Relaxed structures from a DFT study of C on O's site in HfO2 (Pca21)

They can include metastable forms and reference structures, such as a clean host or a free molecule. Learned potentials proposed many of the starting structures, and made any amorphous part.

A periodic cell (CHf48O95, charge -2), relaxed in DD-r2SCAN (21.2% exact exchange):
144
Lattice="-5.2256 -10.0338 5.043 -5.2256 5.0169 -10.086 5.2256 -5.0169 -10.086" pbc="T T T"
Hf -0.13 -1.121 -17.618
O -1.417 -4.864 -16.387
O -1.468 0.16 -16.386
O -0.761 -2.232 -15.844
Hf -2.452 -6.218 -15.095
Hf 0.166 -3.854 -15.123
Hf -2.444 -1.185 -15.122
O -3.824 -5.186 -13.87
O -1.221 -4.809 -13.861
O -3.835 -0.192 -13.867
O -1.219 0.175 -13.865
O -4.503 -7.83 -13.401
O -1.897 -7.154 -13.306
O 0.678 -2.87 -13.295
O -4.529 -2.847 -13.312
O -1.922 -2.148 -13.288
Hf -2.84 -8.947 -12.555
Hf -5.383 -6.211 -12.599
Hf -0.185 -6.198 -12.6
Hf -2.782 -3.843 -12.604
Hf 2.435 -3.844 -12.61
Hf -0.16 -1.16 -12.593
Hf -2.773 1.162 -12.614
O -1.283 -9.779 -11.357
O -4.022 -5.172 -11.353
O 3.834 -4.825 -11.363
C -3.971 -10.254 -11.334
O 1.218 -5.205 -11.341
O -1.397 -4.807 -11.342
O -4.003 -0.189 -11.342
O -1.396 0.199 -11.342
O -3.333 -7.765 -10.822
O -5.943 -7.193 -10.834
O 1.915 -2.863 -10.78
O -3.309 -2.848 -10.778
O -5.918 -2.149 -10.795
O -0.694 -2.149 -10.768
O -3.306 2.156 -10.802
O -0.671 -7.137 -10.748
Hf -2.485 -11.153 -10.12
Hf -5.012 -8.92 -10.105
Hf 0.178 -8.865 -10.087
Hf -2.441 -6.17 -10.08
Hf 2.79 -6.186 -10.076
Hf 0.171 -3.852 -10.082
Hf -5.06 -3.841 -10.084
Hf -2.442 -1.161 -10.074
Hf -5.048 1.185 -10.067
O -1.226 -9.827 -8.826
O -3.831 -5.197 -8.827
O 1.388 -5.216 -8.822
O -6.439 -4.834 -8.837
O -1.214 -4.801 -8.808
O 3.995 -4.791 -8.834
O -3.824 -0.19 -8.818
O -6.436 0.184 -8.825
O -1.21 0.187 -8.821
O -3.821 -10.233 -8.725
O -7.141 -7.177 -8.278
O -1.925 -7.155 -8.256
O 3.27 -7.199 -8.31
O -4.532 -2.86 -8.263
O 0.692 -2.862 -8.267
O -7.136 -2.169 -8.289
O -1.925 -2.152 -8.255
O -4.522 2.151 -8.259
O -1.92 -12.194 -8.213
O -4.504 -7.865 -8.238
O 0.677 -7.887 -8.249
Hf -0.19 -11.204 -7.566
Hf -5.387 -6.196 -7.57
Hf -0.174 -6.19 -7.562
Hf -8.012 -3.857 -7.589
Hf 2.446 -3.857 -7.562
Hf -2.784 -3.846 -7.555
Hf -5.404 -1.171 -7.557
Hf -0.167 -1.171 -7.561
Hf -2.783 -8.857 -7.542
Hf 2.445 -8.861 -7.549
Hf -2.79 1.19 -7.537
O -9.23 -5.211 -6.358
O -4.017 -10.222 -6.259
O 1.195 -10.231 -6.301
O -1.401 -9.836 -6.292
O -4.012 -5.215 -6.303
O 1.189 -5.21 -6.3
O -6.623 -4.822 -6.319
O -1.407 -4.823 -6.295
O -4.018 -0.221 -6.305
O -1.392 0.177 -6.312
O -5.912 -7.177 -5.764
O -8.536 -2.858 -5.8
O -0.701 -12.181 -5.744
O -3.303 -7.88 -5.715
O 1.89 -7.88 -5.748
O -0.705 -7.173 -5.741
O -3.31 -2.869 -5.737
O 1.898 -2.858 -5.75
O -5.922 -2.173 -5.747
O -0.703 -2.161 -5.747
O -3.276 2.067 -5.675
Hf 0.175 -13.886 -5.065
Hf -7.667 -6.181 -5.057
Hf -2.443 -11.207 -5.033
Hf -5.06 -8.859 -5.023
Hf 0.165 -8.876 -5.04
Hf -2.443 -6.186 -5.034
Hf -5.068 -3.857 -5.033
Hf 0.165 -3.849 -5.043
Hf -2.454 -1.164 -5.045
O -9.071 -5.202 -3.886
O -3.826 -10.227 -3.768
O -1.213 -9.845 -3.773
O -3.826 -5.21 -3.782
O -6.442 -4.856 -3.8
O -1.216 -4.824 -3.779
O -3.838 -0.218 -3.774
O -1.222 0.193 -3.797
O -7.126 -7.196 -3.26
O -1.928 -12.185 -3.22
O -4.519 -7.875 -3.219
O -1.913 -7.168 -3.215
O -4.529 -2.874 -3.218
O 0.699 -2.863 -3.23
O -1.915 -2.162 -3.236
Hf -2.777 -8.867 -2.516
Hf -5.396 -6.175 -2.515
Hf -0.162 -6.177 -2.516
Hf -2.778 -3.848 -2.518
Hf -0.17 -1.166 -2.538
O -4.01 -10.224 -1.268
O -1.398 -9.831 -1.257
O -3.966 -5.229 -1.263
O -1.38 -4.811 -1.258
O -3.304 -7.88 -0.7
O -5.934 -7.179 -0.742
O -3.307 -2.857 -0.719
O -0.688 -2.151 -0.717
Hf -2.429 -11.216 -0.014
Hf -5.067 -8.854 -0.013
Hf -2.438 -6.178 -0.001
O -3.834 -10.231 1.231
O -3.825 -5.205 1.258
O -4.534 -7.873 1.794

A periodic cell (CHf48O95, charge +1, net moment 1 μB), relaxed in r2SCAN:
144
Lattice="-5.2462 -10.0603 5.0588 -5.2462 5.0301 -10.1176 5.2462 -5.0301 -10.1176" pbc="T T T"
Hf -0.165 -1.183 -17.694
O -1.412 -4.82 -16.41
O -1.394 0.194 -16.421
O -0.706 -2.174 -15.86
Hf -2.437 -1.177 -15.159
Hf -2.451 -6.213 -15.147
Hf 0.172 -3.864 -15.138
O -3.838 -5.201 -13.912
O -3.827 -0.182 -13.895
O -1.209 0.192 -13.891
O -1.216 -4.833 -13.833
O -4.539 -7.89 -13.346
O -1.927 -7.194 -13.337
O -4.532 -2.862 -13.344
O 0.7 -2.874 -13.33
O -1.931 -2.175 -13.334
Hf -2.796 -8.892 -12.634
Hf -5.409 -6.204 -12.643
Hf -0.174 -6.216 -12.584
Hf -2.783 -3.872 -12.584
Hf 2.447 -3.863 -12.619
Hf -0.171 -1.19 -12.624
Hf -2.767 1.166 -12.63
O -4.029 -10.248 -11.371
O -1.408 -9.881 -11.383
O -4.034 -5.222 -11.388
O 3.848 -4.836 -11.37
O -4.027 -0.206 -11.393
O -1.397 0.188 -11.37
O 1.22 -5.234 -11.345
O -1.409 -4.844 -11.214
O -5.96 -2.156 -10.891
O -3.312 -7.892 -10.794
O -5.93 -7.18 -10.818
O -0.705 -7.223 -10.801
O -3.333 -2.872 -10.782
O 1.916 -2.881 -10.782
O -0.703 -2.174 -10.78
O -3.309 2.157 -10.823
Hf 0.173 -8.942 -10.159
Hf -5.121 -3.862 -10.171
Hf -2.46 -11.242 -10.106
Hf -5.077 -8.884 -10.103
Hf 2.811 -6.226 -10.118
Hf -2.465 -1.165 -10.107
Hf -5.063 1.173 -10.139
Hf -2.454 -6.245 -10.007
Hf 0.195 -3.862 -10.041
O -1.221 -9.88 -8.857
O -3.926 -5.214 -8.86
O -6.493 -4.81 -8.854
O -3.868 -0.179 -8.855
O -6.485 0.21 -8.89
O -3.85 -10.266 -8.847
O 1.479 -5.245 -8.818
O 4.054 -4.842 -8.837
O -1.229 0.222 -8.848
O 0.743 -8.001 -8.372
C -1.221 -4.751 -8.379
O -4.667 -2.797 -8.364
O -1.936 -12.224 -8.272
O -4.521 -7.885 -8.286
O -7.159 -7.193 -8.295
O 3.326 -7.212 -8.29
O 0.706 -2.861 -8.253
O -7.207 -2.13 -8.299
O -4.551 2.163 -8.302
O -1.864 -7.221 -8.247
O -1.996 -2.058 -8.233
Hf -0.166 -11.239 -7.587
Hf -2.788 -8.918 -7.594
Hf 2.465 -8.936 -7.616
Hf -5.433 -6.199 -7.589
Hf 2.493 -3.856 -7.579
Hf -8.043 -3.839 -7.586
Hf -3.02 -3.71 -7.627
Hf -0.188 -1.157 -7.581
Hf -5.461 -1.115 -7.584
Hf -2.806 1.17 -7.583
Hf 0.049 -6.37 -7.514
O -1.295 -4.762 -6.924
O -4.018 -10.276 -6.32
O 1.229 -10.25 -6.321
O -1.385 -9.845 -6.316
O -9.267 -5.223 -6.314
O -4.007 -5.217 -6.32
O 1.254 -5.188 -6.279
O -6.646 -4.831 -6.32
O -4.037 -0.198 -6.311
O -1.406 0.207 -6.31
O 1.857 -7.827 -5.862
O -0.698 -12.219 -5.755
O -3.32 -7.938 -5.755
O -5.935 -7.191 -5.757
O -8.564 -2.862 -5.751
O 1.973 -2.837 -5.762
O -5.951 -2.159 -5.77
O -0.701 -2.16 -5.757
O -3.336 2.158 -5.753
O -0.708 -7.135 -5.702
O -3.33 -2.873 -5.718
Hf -2.445 -11.229 -5.053
Hf -5.089 -8.906 -5.059
Hf -2.517 -6.261 -5.053
Hf -7.703 -6.198 -5.053
Hf 0.175 -13.918 -5.048
Hf 0.18 -8.895 -5.042
Hf -5.104 -3.859 -5.037
Hf 0.264 -3.771 -5.037
Hf -2.456 -1.155 -5.046
O -1.24 -4.831 -4.023
O -3.851 -10.261 -3.791
O -1.224 -9.852 -3.788
O -9.082 -5.225 -3.784
O -3.865 -5.235 -3.8
O -6.477 -4.835 -3.785
O -3.841 -0.202 -3.768
O -1.229 0.198 -3.783
O -1.917 -12.217 -3.238
O -4.551 -7.901 -3.243
O -7.183 -7.193 -3.227
O -1.959 -7.169 -3.246
O -4.57 -2.867 -3.22
O 0.717 -2.861 -3.234
O -1.911 -2.164 -3.236
Hf -0.172 -6.18 -2.592
Hf -2.805 -3.847 -2.566
Hf -2.811 -8.893 -2.532
Hf -5.433 -6.219 -2.531
Hf -0.168 -1.15 -2.521
O -1.385 -4.821 -1.359
O -4.032 -10.252 -1.262
O -1.411 -9.86 -1.273
O -4.012 -5.249 -1.291
O -3.327 -7.908 -0.701
O -5.946 -7.194 -0.697
O -3.315 -2.883 -0.739
O -0.682 -2.16 -0.71
Hf -2.443 -11.2 0.01
Hf -5.085 -8.889 0.01
Hf -2.45 -6.208 -0.046
O -3.849 -5.284 1.241
O -3.85 -10.26 1.272
O -4.568 -7.921 1.846

A periodic cell (CHf48O95, charge -1, net moment 1 μB), relaxed in r2SCAN:
144
Lattice="-5.2462 -10.0603 5.0588 -5.2462 5.0301 -10.1176 5.2462 -5.0301 -10.1176" pbc="T T T"
Hf -0.176 -1.184 -17.693
O -1.408 -4.847 -16.446
O -1.404 0.203 -16.44
O -0.705 -2.148 -15.867
Hf -2.472 -6.191 -15.187
Hf -2.446 -1.179 -15.173
Hf 0.184 -3.872 -15.106
O -3.884 -5.243 -13.912
O -1.329 -4.789 -13.918
O -3.841 -0.202 -13.908
O -1.22 0.21 -13.911
O -4.565 -7.908 -13.351
O -1.953 -7.199 -13.377
O -4.56 -2.871 -13.354
O 0.71 -2.782 -13.362
O -1.943 -2.14 -13.328
Hf -2.804 -8.894 -12.652
Hf -0.218 -6.2 -12.679
Hf -2.814 -3.856 -12.652
Hf 2.455 -3.859 -12.684
Hf -5.42 -6.202 -12.65
Hf -0.18 -1.146 -12.638
Hf -2.793 1.172 -12.649
O -4.034 -10.241 -11.385
O -1.408 -9.863 -11.385
O -4.028 -5.221 -11.381
O 1.228 -5.246 -11.388
O -1.404 -4.828 -11.385
O 3.846 -4.838 -11.389
O -4.026 -0.198 -11.38
O -1.41 0.21 -11.371
O -3.32 -7.888 -10.83
O -5.934 -7.184 -10.818
O -0.699 -7.187 -10.767
O -3.321 -2.866 -10.809
O 1.915 -2.867 -10.822
O -5.94 -2.162 -10.821
O -0.699 -2.155 -10.813
O -3.323 2.163 -10.828
Hf -2.456 -11.23 -10.121
Hf -5.073 -8.882 -10.119
Hf 0.174 -8.884 -10.12
Hf -2.447 -6.197 -10.113
Hf 2.792 -6.198 -10.131
Hf -5.073 -3.855 -10.111
Hf 0.176 -3.864 -10.134
Hf -2.452 -1.17 -10.111
Hf -5.076 1.17 -10.117
O -3.833 -10.229 -8.857
O -1.214 -9.852 -8.851
O 1.401 -5.231 -8.86
O -6.456 -4.834 -8.85
O -1.218 -4.825 -8.853
O 4.022 -4.841 -8.853
O -6.464 0.196 -8.853
O -1.218 0.19 -8.853
O -3.839 -5.221 -8.847
O -3.844 -0.195 -8.847
O -1.911 -12.218 -8.321
O -4.548 -7.889 -8.291
O 0.694 -7.903 -8.28
O -7.167 -7.19 -8.288
O -1.938 -7.178 -8.274
O 3.314 -7.19 -8.285
O -4.55 -2.865 -8.283
O 0.702 -2.872 -8.302
O -7.167 -2.162 -8.292
O -1.931 -2.157 -8.279
O -4.552 2.164 -8.306
Hf -0.172 -11.232 -7.596
Hf -2.792 -8.882 -7.585
Hf 2.456 -8.887 -7.583
Hf -5.414 -6.195 -7.583
Hf -0.172 -6.201 -7.595
Hf -8.036 -3.856 -7.586
Hf -2.796 -3.855 -7.575
Hf 2.453 -3.864 -7.592
Hf -5.417 -1.165 -7.574
Hf -0.164 -1.177 -7.589
Hf -2.797 1.176 -7.578
O 1.21 -10.254 -6.323
O -4.032 -10.247 -6.321
O -1.411 -9.87 -6.324
O -9.27 -5.228 -6.323
O -4.029 -5.23 -6.316
O 1.222 -5.234 -6.328
O -6.651 -4.833 -6.32
O -1.402 -4.84 -6.325
O -4.018 -0.193 -6.32
O -1.383 0.216 -6.329
O -0.704 -12.225 -5.77
O -3.32 -7.901 -5.754
O 1.924 -7.907 -5.75
O -5.941 -7.19 -5.761
O -0.697 -7.196 -5.768
O -8.581 -2.868 -5.769
O 1.949 -2.881 -5.762
O -5.954 -2.169 -5.758
O -0.645 -2.182 -5.784
O -3.336 2.199 -5.804
O -3.319 -2.888 -5.745
Hf 0.161 -13.926 -5.064
Hf -2.461 -11.242 -5.062
Hf 0.158 -8.893 -5.061
Hf -7.7 -6.202 -5.059
Hf -2.451 -6.202 -5.06
Hf 0.177 -3.868 -5.059
Hf -2.431 -1.172 -5.063
Hf -5.081 -8.885 -5.049
Hf -5.075 -3.852 -5.036
O -3.844 -10.259 -3.794
O -1.233 -9.864 -3.794
O -3.841 -5.254 -3.793
O -9.094 -5.231 -3.795
O -6.48 -4.848 -3.797
O -1.214 -4.849 -3.799
C -3.883 -0.281 -3.791
O -1.154 0.179 -3.791
O -1.928 -12.224 -3.235
O -4.552 -7.906 -3.223
O -7.168 -7.2 -3.243
O -1.925 -7.198 -3.234
O 0.715 -2.871 -3.244
O -1.888 -2.207 -3.23
O -4.607 -2.968 -3.149
Hf -2.792 -8.893 -2.53
Hf -5.417 -6.2 -2.528
Hf -0.172 -6.199 -2.528
Hf -2.808 -3.859 -2.526
Hf -0.162 -1.181 -2.528
O -4.015 -10.264 -1.265
O -1.4 -9.864 -1.264
O -4.024 -5.247 -1.253
O -1.402 -4.839 -1.265
O -3.307 -7.904 -0.703
O -5.939 -7.188 -0.705
O -3.305 -2.886 -0.684
O -0.693 -2.163 -0.698
Hf -2.448 -11.236 0.002
Hf -5.067 -8.89 -0.005
Hf -2.452 -6.201 0.002
O -3.816 -10.253 1.267
O -3.837 -5.226 1.272
O -4.539 -7.891 1.819

A periodic cell (CHf48O95, charge -2), relaxed in r2SCAN:
144
Lattice="-5.2462 -10.0603 5.0588 -5.2462 5.0301 -10.1176 5.2462 -5.0301 -10.1176" pbc="T T T"
Hf -0.131 -1.123 -17.676
O -1.427 -4.875 -16.436
O -1.475 0.164 -16.435
O -0.759 -2.236 -15.89
Hf 0.168 -3.865 -15.172
Hf -2.453 -1.189 -15.172
Hf -2.461 -6.235 -15.143
O -3.835 -5.201 -13.913
O -1.221 -4.819 -13.902
O -3.845 -0.194 -13.909
O -1.22 0.177 -13.907
O -4.523 -7.851 -13.442
O -4.549 -2.854 -13.353
O -1.907 -7.174 -13.346
O 0.679 -2.877 -13.336
O -1.931 -2.155 -13.329
Hf 2.444 -3.855 -12.651
Hf -2.785 1.165 -12.655
Hf -2.853 -8.973 -12.597
Hf -5.405 -6.228 -12.641
Hf -0.188 -6.215 -12.642
Hf -2.793 -3.854 -12.646
Hf -0.162 -1.163 -12.635
C -3.988 -10.283 -11.37
O -1.293 -9.802 -11.391
O -4.043 -5.188 -11.387
O 1.219 -5.22 -11.374
O -1.407 -4.817 -11.375
O 3.845 -4.836 -11.396
O -4.024 -0.191 -11.375
O -1.407 0.201 -11.375
O -3.345 -7.787 -10.855
O -5.964 -7.212 -10.868
O -0.673 -7.157 -10.781
O -3.32 -2.855 -10.811
O 1.924 -2.87 -10.812
O -5.939 -2.155 -10.828
O -0.695 -2.156 -10.801
O -3.317 2.163 -10.835
Hf -2.493 -11.18 -10.156
Hf -5.032 -8.943 -10.138
Hf 0.18 -8.889 -10.122
Hf -2.45 -6.186 -10.114
Hf 2.801 -6.203 -10.109
Hf -5.079 -3.851 -10.118
Hf 0.172 -3.862 -10.116
Hf -2.451 -1.164 -10.108
Hf -5.068 1.189 -10.1
O -1.228 -9.851 -8.852
O -3.841 -5.213 -8.853
O -6.46 -4.845 -8.862
O 4.015 -4.801 -8.859
O -6.457 0.186 -8.851
O -3.833 -10.262 -8.754
O 1.398 -5.231 -8.848
O -1.214 -4.811 -8.833
O -3.834 -0.191 -8.843
O -1.21 0.189 -8.847
O -4.523 -7.885 -8.263
O 0.678 -7.907 -8.275
O -7.17 -7.197 -8.304
O -1.934 -7.174 -8.282
O 3.282 -7.219 -8.334
O -4.552 -2.867 -8.288
O 0.694 -2.868 -8.292
O -7.167 -2.175 -8.314
O -1.934 -2.158 -8.281
O -4.542 2.158 -8.285
O -1.929 -12.227 -8.238
Hf -0.193 -11.234 -7.593
Hf -2.794 -8.879 -7.569
Hf 2.454 -8.885 -7.575
Hf -5.409 -6.212 -7.596
Hf -0.175 -6.206 -7.588
Hf -8.045 -3.867 -7.615
Hf -2.796 -3.856 -7.581
Hf 2.455 -3.867 -7.589
Hf -5.426 -1.174 -7.582
Hf -0.168 -1.174 -7.587
Hf -2.802 1.194 -7.563
O -9.271 -5.226 -6.376
O -4.037 -10.251 -6.278
O 1.195 -10.26 -6.319
O -1.411 -9.859 -6.31
O -4.032 -5.23 -6.321
O 1.191 -5.226 -6.318
O -6.654 -4.832 -6.337
O -1.416 -4.834 -6.313
O -4.038 -0.223 -6.322
O -1.402 0.178 -6.33
O -0.702 -12.214 -5.762
O 1.9 -7.901 -5.766
O -5.934 -7.196 -5.782
O -0.705 -7.193 -5.758
O -8.568 -2.865 -5.817
O -3.322 -2.876 -5.754
O 1.908 -2.865 -5.767
O -5.943 -2.18 -5.764
O -0.703 -2.167 -5.765
O -3.314 -7.9 -5.733
O -3.289 2.077 -5.695
Hf 0.175 -13.923 -5.084
Hf -2.452 -11.236 -5.052
Hf 0.166 -8.9 -5.059
Hf -7.697 -6.197 -5.076
Hf -2.451 -6.202 -5.052
Hf -5.087 -3.867 -5.051
Hf 0.167 -3.859 -5.061
Hf -2.464 -1.167 -5.062
Hf -5.079 -8.882 -5.041
O -9.103 -5.218 -3.896
O -3.836 -10.256 -3.779
O -1.213 -9.869 -3.783
O -3.836 -5.226 -3.792
O -6.464 -4.867 -3.81
O -1.216 -4.835 -3.789
O -3.849 -0.221 -3.784
O -1.223 0.195 -3.807
O -7.157 -7.214 -3.269
O -1.937 -12.217 -3.23
O -4.539 -7.895 -3.229
O -1.922 -7.187 -3.225
O -4.549 -2.882 -3.227
O 0.701 -2.87 -3.239
O -1.924 -2.168 -3.245
Hf -2.788 -8.89 -2.526
Hf -5.417 -6.192 -2.526
Hf -0.163 -6.194 -2.526
Hf -2.79 -3.859 -2.528
Hf -0.171 -1.169 -2.548
O -4.03 -10.252 -1.27
O -1.408 -9.855 -1.259
O -3.987 -5.245 -1.265
O -1.39 -4.821 -1.26
O -3.316 -7.899 -0.702
O -5.957 -7.199 -0.746
O -3.319 -2.863 -0.721
O -0.689 -2.157 -0.718
Hf -2.437 -11.246 -0.017
Hf -5.087 -8.877 -0.016
Hf -2.447 -6.194 -0.003
O -3.845 -10.26 1.237
O -3.836 -5.22 1.263
O -4.553 -7.893 1.799
